Relaxed structures from a DFT study of the Ga vacancy at the Ga core of the 90° Shockley partial in GaAs (F-43m)

They can include metastable forms and reference structures, such as a clean host or a free molecule. Learned potentials proposed many of the starting structures, and made any amorphous part.

The defect in the dipole's cell (As288Ga287, charge -3), relaxed in r2SCAN:
575
Lattice="19.6274 -19.6999 0.0151 21.968 19.6999 -0.0305 0 0 16.0337" pbc="T T T"
As 15.686 -13.54 0.021
Ga 18.006 -12.717 0.018
As 10.984 -10.266 0.028
As 17.969 -10.253 0.014
Ga 20.29 -9.44 0.009
As 20.314 -6.979 0.01
Ga 22.632 -6.159 0.002
Ga 29.463 -6.24 0.008
Ga 8.603 -6.113 0.018
Ga 15.683 -6.121 0.003
As 8.533 -3.663 0.021
As 22.742 -3.698 0
As 36.195 -3.724 0.027
Ga 3.844 -2.864 0.011
Ga 18.149 -2.86 -0.001
As 38.182 -0.424 -0.006
Ga 8.133 0.385 0.036
As 35.445 2.811 0.018
As 7.712 2.863 -0.004
As 21.121 2.867 -0.005
As 14.351 3.028 -0.006
Ga 23.46 3.696 -0.01
Ga 37.751 3.694 0.005
Ga 16.622 3.768 0.017
As 30.605 6.091 0.022
As 16.715 6.204 0.013
As 23.578 6.154 -0.004
Ga 32.949 6.94 0.014
Ga 12.143 7.021 -0.01
Ga 19.003 7.008 0.003
Ga 25.912 6.964 -0.003
As 12.138 9.446 -0.007
As 25.948 9.427 -0.003
As 19.026 9.456 0.003
Ga 14.432 10.243 0.023
Ga 21.324 10.276 -0.005
Ga 28.276 10.251 0.008
As 21.29 12.73 -0.007
As 28.256 12.716 -0.003
Ga 16.669 13.534 0.005
Ga 23.595 13.551 -0.011
As 23.501 16.007 -0.019
Ga 18.833 16.822 -0.006
Ga 31.74 -2.993 0.106
Ga 35.817 0.335 0.076
Ga 30.598 3.6 0.061
As 14.397 12.678 0.055
Ga 13.84 0.652 0.325
As 32.201 -0.677 0.423
Ga 11.606 0.587 1.36
As 12.249 -3.587 1.88
As 28.725 -0.479 1.943
Ga 24.291 0.415 1.932
As 10.974 2.942 1.905
Ga 6.531 3.746 1.938
Ga 8.72 7.023 1.948
As 22.043 19.281 1.945
As 17.003 -16.824 2.023
Ga 19.306 -15.998 2.014
As 19.187 -13.539 2.015
As 26.067 -13.512 1.984
Ga 14.476 -12.75 2.027
Ga 21.494 -12.727 2.004
As 14.467 -10.262 2.014
As 21.443 -10.268 2.009
As 28.312 -10.246 1.991
Ga 30.62 -9.477 2.005
Ga 9.821 -9.397 2.033
Ga 16.8 -9.428 2.02
Ga 23.747 -9.449 2.001
As 30.609 -7.057 2
As 16.827 -6.957 2.022
As 23.758 -6.993 2.006
As 9.834 -6.907 2.017
Ga 26.06 -6.178 1.998
Ga 12.184 -6.055 1.96
Ga 19.164 -6.148 2.015
As 5.042 -3.674 2.029
As 19.277 -3.686 2.016
As 26.138 -3.724 1.997
Ga 21.617 -2.861 2.002
Ga 28.444 -2.933 1.987
Ga 7.365 -2.795 2.046
Ga 14.672 -2.809 1.999
Ga 35.095 -2.823 2.039
As 21.923 -0.41 1.983
Ga 4.712 0.415 2.032
Ga 17.479 0.411 2.044
Ga 39.339 0.418 1.971
As 4.273 2.863 1.994
As 17.71 2.872 2.012
As 24.625 2.864 1.984
Ga 34.191 3.531 2.039
Ga 20.009 3.7 2.008
Ga 27.009 3.652 1.987
Ga 13.213 3.822 1.98
As 34.113 6.049 2.01
As 27.089 6.127 1.995
As 13.275 6.248 2.007
As 20.127 6.159 2.005
Ga 29.443 6.929 2.032
Ga 15.572 7.004 2.013
Ga 22.435 6.986 2.002
As 15.583 9.441 2.021
As 22.474 9.445 2.001
As 29.466 9.419 2.011
Ga 17.87 10.268 2.006
Ga 24.79 10.269 2
As 17.831 12.715 2.003
As 24.768 12.73 1.997
Ga 20.12 13.54 1.997
Ga 27.087 13.566 2
As 20.018 15.989 1.987
Ga 22.301 16.82 1.978
Ga 32.885 -6.215 2.087
As 32.854 -3.791 2.131
As 15.2 -0.399 2.078
As 34.652 -0.435 2.062
As 7.086 -0.338 2.129
As 31.727 2.73 2.092
Ga 31.039 0.329 2.266
As 11.777 -0.374 3.66
Ga 11.205 -2.758 3.931
Ga 27.615 0.387 3.908
Ga 35.982 0.381 3.89
Ga 9.873 3.814 3.916
As 9.855 6.247 3.948
As 20.459 -16.829 4.023
Ga 22.752 -16.004 4.012
As 22.635 -13.55 4.013
As 15.703 -13.533 4.027
Ga 18.02 -12.712 4.021
Ga 24.926 -12.728 4.001
As 10.985 -10.275 4.029
As 17.977 -10.25 4.021
As 24.873 -10.279 4.008
Ga 27.165 -9.467 3.996
Ga 13.309 -9.397 4.017
Ga 20.296 -9.439 4.016
As 20.316 -6.979 4.018
As 27.156 -7.035 4.002
As 13.324 -6.912 3.998
Ga 29.465 -6.308 3.997
Ga 22.632 -6.159 4.011
Ga 15.675 -6.109 4.034
Ga 8.68 -6.009 4.023
As 29.464 -3.9 3.976
As 22.733 -3.701 4.009
As 36.245 -3.73 4.01
As 15.768 -3.643 4.048
As 8.71 -3.504 4.021
Ga 3.794 -2.883 4.013
Ga 25.05 -2.88 3.999
Ga 18.143 -2.848 4.03
As 3.476 -0.426 3.978
As 25.302 -0.426 3.985
As 38.316 -0.42 4.017
Ga 1.162 0.414 3.99
Ga 20.837 0.419 4.032
As 28.145 2.812 4.013
As 35.478 2.83 4.032
As 14.288 2.874 3.969
As 21.143 2.871 4.009
As 7.59 3.002 3.978
Ga 16.577 3.689 4.01
Ga 23.478 3.697 3.995
Ga 37.779 3.705 4
As 16.681 6.147 4.012
As 23.594 6.161 4
Ga 32.95 6.93 4.01
Ga 12.145 7.033 4.004
Ga 18.978 6.971 4.007
Ga 25.928 6.979 3.995
As 19.009 9.425 4.005
As 12.136 9.461 4.007
As 25.971 9.451 3.999
Ga 14.439 10.234 4.026
Ga 21.308 10.255 4.005
Ga 28.305 10.292 4.005
As 14.422 12.664 4.046
As 21.274 12.709 4.002
As 28.312 12.776 3.998
Ga 16.692 13.529 4.013
Ga 23.575 13.532 3.998
As 23.466 15.985 3.991
Ga 18.882 16.823 4.002
As 18.494 -0.404 4.094
Ga 14.059 0.399 4.071
Ga 30.592 3.569 4.089
As 30.605 6.069 4.057
Ga 31.692 -3.025 4.151
Ga 8.096 0.609 4.218
As 31.211 -0.625 4.634
Ga 10.312 0.608 5.29
As 28.891 -0.602 5.738
As 34.902 -0.445 5.92
As 10.943 2.928 5.902
As 17.001 -16.821 6.045
Ga 19.307 -15.995 6.039
As 19.185 -13.537 6.032
As 26.059 -13.508 6.023
Ga 14.52 -12.703 6.03
Ga 21.493 -12.725 6.026
As 21.442 -10.267 6.024
As 14.488 -10.232 6.023
As 28.315 -10.247 6.001
Ga 30.616 -9.46 6.023
Ga 9.821 -9.405 6.029
Ga 16.817 -9.418 6.029
Ga 23.747 -9.45 6.017
As 16.842 -6.955 6.032
As 23.757 -6.996 6.017
As 30.61 -7.032 6.022
As 9.83 -6.916 6.026
Ga 26.063 -6.193 6.01
Ga 12.175 -6.059 6.019
Ga 19.175 -6.147 6.027
As 5.005 -3.71 6.011
As 19.287 -3.69 6.031
As 26.131 -3.746 6.004
As 12.225 -3.576 6.025
Ga 28.436 -2.997 5.959
Ga 21.623 -2.866 6.019
Ga 35.108 -2.908 6.007
Ga 7.313 -2.826 5.992
As 6.759 -0.415 6.006
As 21.922 -0.415 6.044
Ga 4.489 0.405 6.022
Ga 24.247 0.432 6.006
Ga 39.391 0.431 6.013
As 4.25 2.869 6.008
As 17.684 2.866 6.023
As 24.606 2.876 6.009
Ga 6.513 3.75 6.006
Ga 13.231 3.717 5.977
Ga 20 3.687 6.011
Ga 26.975 3.687 5.989
Ga 34.276 3.681 6.03
As 20.117 6.149 6.011
As 34.168 6.147 6.018
As 13.26 6.17 5.992
As 27.076 6.151 6.007
Ga 8.719 7.015 5.965
Ga 15.553 6.973 6.014
Ga 22.43 6.972 6.004
Ga 29.429 6.953 6.03
As 15.574 9.417 6.025
As 22.467 9.431 6.007
As 29.46 9.433 6.015
Ga 17.867 10.239 6.01
Ga 24.783 10.249 6.003
As 17.839 12.684 6.006
As 24.752 12.708 6
Ga 20.123 13.529 6.012
Ga 27.069 13.537 5.993
As 20.027 15.981 6.008
Ga 22.309 16.82 6.005
As 22.087 19.286 6.011
Ga 32.909 -6.254 6.065
As 32.883 -3.825 6.109
Ga 14.627 -2.778 6.074
Ga 17.29 0.421 6.094
As 31.939 2.807 6.109
As 14.904 -0.329 6.23
Ga 32.634 0.418 6.33
As 10.174 -0.406 7.551
Ga 27.862 0.406 7.848
Ga 10.813 -2.775 7.923
As 25.46 -0.42 7.933
Ga 35.954 0.375 7.93
Ga 9.884 3.779 7.921
As 20.475 -16.827 8.049
Ga 22.769 -16.004 8.041
As 15.693 -13.534 8.041
As 22.651 -13.545 8.032
Ga 18.015 -12.713 8.038
Ga 24.94 -12.703 8.033
As 10.984 -10.261 8.04
As 24.894 -10.253 8.025
As 17.974 -10.25 8.036
Ga 13.312 -9.406 8.031
Ga 20.294 -9.436 8.03
Ga 27.195 -9.438 8.013
As 20.318 -6.976 8.032
As 27.205 -6.989 8.014
As 13.338 -6.927 8.019
Ga 22.637 -6.157 8.023
Ga 29.51 -6.187 8.02
Ga 8.597 -6.134 8.028
Ga 15.685 -6.121 8.041
As 36.236 -3.777 8.007
As 8.508 -3.681 8.013
As 22.747 -3.696 8.021
As 29.565 -3.733 8.002
Ga 3.822 -2.882 8.031
Ga 18.147 -2.86 8.041
Ga 25.068 -2.863 8
As 38.27 -0.429 8.004
Ga 7.903 0.369 7.982
Ga 20.774 0.419 8.037
As 28.185 2.847 7.965
As 35.467 2.821 8.034
As 7.652 2.855 7.972
As 21.113 2.867 8.026
As 14.341 2.988 8.016
Ga 16.618 3.747 8.025
Ga 23.454 3.697 8.013
Ga 37.779 3.704 8.024
As 30.608 6.091 8.029
As 9.847 6.213 7.961
As 16.701 6.187 8.022
As 23.573 6.154 8.015
Ga 32.948 6.949 8.016
Ga 12.142 6.995 7.989
Ga 18.993 6.994 8.017
Ga 25.909 6.962 8.014
As 12.135 9.426 7.996
As 19.018 9.443 8.02
As 25.945 9.425 8.013
Ga 14.432 10.222 8.03
Ga 28.274 10.245 8.019
Ga 21.318 10.26 8.014
As 21.283 12.714 8.017
As 28.247 12.709 8.005
Ga 16.693 13.485 8.008
Ga 23.587 13.534 8.01
As 23.486 15.988 8.008
Ga 18.864 16.805 8.011
As 15.787 -3.66 8.056
As 3.515 -0.424 8.093
As 18.429 -0.41 8.085
Ga 1.187 0.415 8.076
Ga 30.607 3.599 8.06
As 14.408 12.658 8.06
Ga 31.886 -3.004 8.171
Ga 13.797 0.612 8.298
As 32.455 -0.616 8.637
Ga 11.529 0.598 9.284
As 34.706 -0.6 9.797
As 12.178 -3.514 9.936
As 28.753 -0.467 9.913
As 10.977 2.958 9.907
Ga 19.314 -15.992 10.049
As 26.087 -13.553 10.021
As 19.187 -13.537 10.04
Ga 14.476 -12.748 10.043
Ga 21.495 -12.723 10.034
As 14.466 -10.262 10.038
As 21.448 -10.266 10.03
As 28.317 -10.273 10.011
Ga 30.619 -9.497 10.013
Ga 9.82 -9.401 10.044
Ga 16.799 -9.43 10.041
Ga 23.753 -9.444 10.028
As 30.605 -7.073 10.011
As 23.769 -6.989 10.023
As 9.826 -6.914 10.03
Ga 19.165 -6.151 10.037
Ga 26.073 -6.172 10.012
Ga 12.16 -6.011 9.99
As 5.023 -3.698 10.039
As 19.277 -3.69 10.047
As 26.157 -3.716 10.002
Ga 35.109 -3.015 10.026
Ga 21.615 -2.863 10.021
Ga 28.465 -2.924 10
Ga 14.611 -2.776 10.037
As 21.928 -0.413 10.015
Ga 24.293 0.419 9.951
Ga 39.304 0.424 10.03
As 4.306 2.863 10.028
As 17.667 2.868 10.044
As 24.624 2.865 10.002
Ga 34.164 3.559 10.027
Ga 6.592 3.691 10.001
Ga 19.981 3.691 10.033
Ga 27.009 3.651 10.002
Ga 13.209 3.845 9.982
As 27.087 6.125 10.01
As 34.107 6.066 10.017
As 20.109 6.151 10.026
As 13.269 6.262 10.016
Ga 29.439 6.932 10.04
Ga 8.738 6.988 9.989
Ga 15.571 6.999 10.025
Ga 22.423 6.976 10.021
As 15.583 9.434 10.034
As 22.465 9.436 10.022
As 29.463 9.419 10.023
Ga 17.87 10.258 10.027
Ga 24.782 10.256 10.018
As 17.83 12.705 10.03
As 24.759 12.716 10.017
Ga 20.119 13.531 10.021
Ga 27.078 13.543 10.015
As 20.014 15.983 10.02
Ga 22.298 16.815 10.012
As 22.004 19.274 10.024
As 17.008 -16.82 10.052
As 16.828 -6.96 10.051
Ga 32.894 -6.295 10.107
Ga 7.344 -2.849 10.053
As 7.077 -0.392 10.127
Ga 4.694 0.413 10.081
Ga 17.326 0.417 10.12
As 31.708 2.761 10.115
As 32.858 -3.872 10.197
As 14.975 -0.349 10.214
Ga 31.029 0.369 10.343
As 11.062 -0.194 11.626
Ga 27.648 0.377 11.916
As 20.48 -16.829 12.047
Ga 22.779 -16.008 12.041
As 22.645 -13.555 12.034
As 15.683 -13.548 12.043
Ga 18.006 -12.724 12.04
Ga 24.945 -12.749 12.03
As 10.981 -10.27 12.046
As 17.972 -10.262 12.038
As 24.879 -10.296 12.026
Ga 27.17 -9.481 12.015
Ga 13.299 -9.381 12.031
Ga 20.292 -9.446 12.033
As 20.319 -6.987 12.033
As 27.155 -7.047 12.016
As 13.309 -6.889 12.014
Ga 29.463 -6.325 12.015
Ga 22.633 -6.161 12.023
Ga 8.657 -6.063 12.041
As 29.45 -3.914 11.99
As 22.739 -3.704 12.017
As 8.645 -3.581 12.033
Ga 3.811 -2.891 12.042
Ga 25.054 -2.879 12.002
Ga 18.116 -2.848 12.047
Ga 11.021 -2.655 11.96
As 3.508 -0.434 12.036
As 25.329 -0.427 11.984
As 38.093 -0.426 11.969
Ga 1.172 0.414 12.038
Ga 20.808 0.417 12.045
Ga 35.692 0.398 11.99
Ga 8.417 0.51 12.041
As 28.146 2.812 12.028
As 7.755 2.906 12.004
As 14.201 2.945 12.023
As 21.128 2.866 12.026
As 35.424 2.851 12.025
Ga 16.527 3.688 12.037
Ga 23.47 3.69 12.012
Ga 37.763 3.689 12.013
As 16.664 6.149 12.035
As 9.886 6.2 11.981
As 23.586 6.153 12.017
Ga 32.945 6.936 12.029
Ga 12.15 7.039 12.03
Ga 18.964 6.969 12.029
Ga 25.922 6.968 12.014
As 19.004 9.427 12.031
As 25.963 9.437 12.017
As 12.135 9.462 12.02
Ga 14.445 10.213 12.048
Ga 21.305 10.254 12.026
Ga 28.295 10.273 12.024
As 21.273 12.71 12.027
As 28.293 12.75 12.015
Ga 16.682 13.515 12.042
Ga 23.577 13.53 12.02
As 23.474 15.985 12.016
Ga 18.846 16.822 12.017
Ga 15.663 -6.095 12.05
As 36.217 -3.738 12.071
As 15.734 -3.629 12.068
As 18.444 -0.402 12.112
Ga 13.615 0.527 12.15
Ga 30.572 3.607 12.113
Ga 10.029 3.755 12.062
As 30.595 6.094 12.07
As 14.421 12.636 12.078
Ga 31.673 -3.04 12.189
As 31.143 -0.639 12.608
As 28.862 -0.635 13.77
Ga 19.294 -16.007 14.045
As 26.096 -13.561 14.025
As 19.174 -13.548 14.045
Ga 14.51 -12.707 14.048
Ga 21.484 -12.736 14.038
As 21.435 -10.277 14.037
As 28.315 -10.266 14.017
As 14.482 -10.235 14.03
Ga 23.739 -9.458 14.025
Ga 30.613 -9.473 14.042
Ga 16.812 -9.422 14.04
As 30.594 -7.051 14.043
As 16.841 -6.96 14.035
As 23.747 -7.005 14.028
As 9.826 -6.918 14.049
Ga 19.175 -6.152 14.035
Ga 26.05 -6.206 14.021
Ga 12.152 -6.004 14.021
As 26.103 -3.759 14.012
As 5.037 -3.693 14.037
As 19.289 -3.696 14.031
As 12.142 -3.517 14.032
Ga 28.405 -3.033 13.979
Ga 21.627 -2.87 14.025
Ga 7.357 -2.824 14.027
As 7.077 -0.371 13.978
As 21.944 -0.421 14.031
As 34.725 -0.442 14.034
Ga 4.708 0.412 13.98
Ga 24.274 0.424 14.009
Ga 39.244 0.413 14.003
As 10.999 2.696 14.001
As 4.312 2.861 14.013
As 17.657 2.87 14.038
As 24.609 2.871 14.021
Ga 6.603 3.676 14.027
Ga 19.982 3.684 14.024
Ga 26.977 3.679 14.01
Ga 13.123 3.787 14.047
As 20.112 6.149 14.029
As 27.077 6.144 14.025
As 34.158 6.143 14.034
As 13.269 6.222 14.029
Ga 8.745 6.996 13.986
Ga 15.561 6.992 14.045
Ga 22.427 6.972 14.022
As 22.47 9.434 14.025
As 29.458 9.434 14.037
Ga 17.867 10.261 14.036
Ga 24.787 10.254 14.022
As 17.83 12.708 14.043
As 24.764 12.717 14.019
Ga 20.115 13.547 14.028
Ga 27.084 13.547 14.018
As 20.011 16.001 14.025
Ga 22.298 16.828 14.017
As 21.996 19.286 13.997
As 16.977 -16.826 14.052
Ga 9.82 -9.405 14.054
Ga 32.89 -6.271 14.086
As 32.836 -3.854 14.14
Ga 35.04 -2.893 14.062
Ga 14.545 -2.755 14.073
Ga 17.188 0.433 14.076
As 31.894 2.84 14.116
Ga 34.237 3.674 14.066
Ga 29.426 6.957 14.058
As 15.581 9.432 14.056
As 14.747 -0.292 14.204
Ga 32.395 0.431 14.366
As 10.388 -0.325 15.547
Ga 27.875 0.392 15.89
Ga 9.963 3.781 15.888
As 20.474 -16.833 16.04
Ga 22.771 -16.019 16.03
As 22.648 -13.559 16.033
Ga 24.936 -12.72 16.011
As 24.879 -10.272 16.025
Ga 27.174 -9.459 16.019
Ga 13.311 -9.406 16.035
As 27.166 -7.022 16.028
As 13.337 -6.929 16.002
As 29.476 -3.816 16.017
As 15.787 -3.661 16.019
Ga 25.064 -2.869 16.02
Ga 10.811 -2.669 16.021
As 3.598 -0.403 16.022
As 18.457 -0.411 16.014
As 25.466 -0.427 15.954
Ga 1.219 0.412 16.016
Ga 20.796 0.418 16.008
As 28.183 2.838 15.989
As 9.86 6.218 15.995
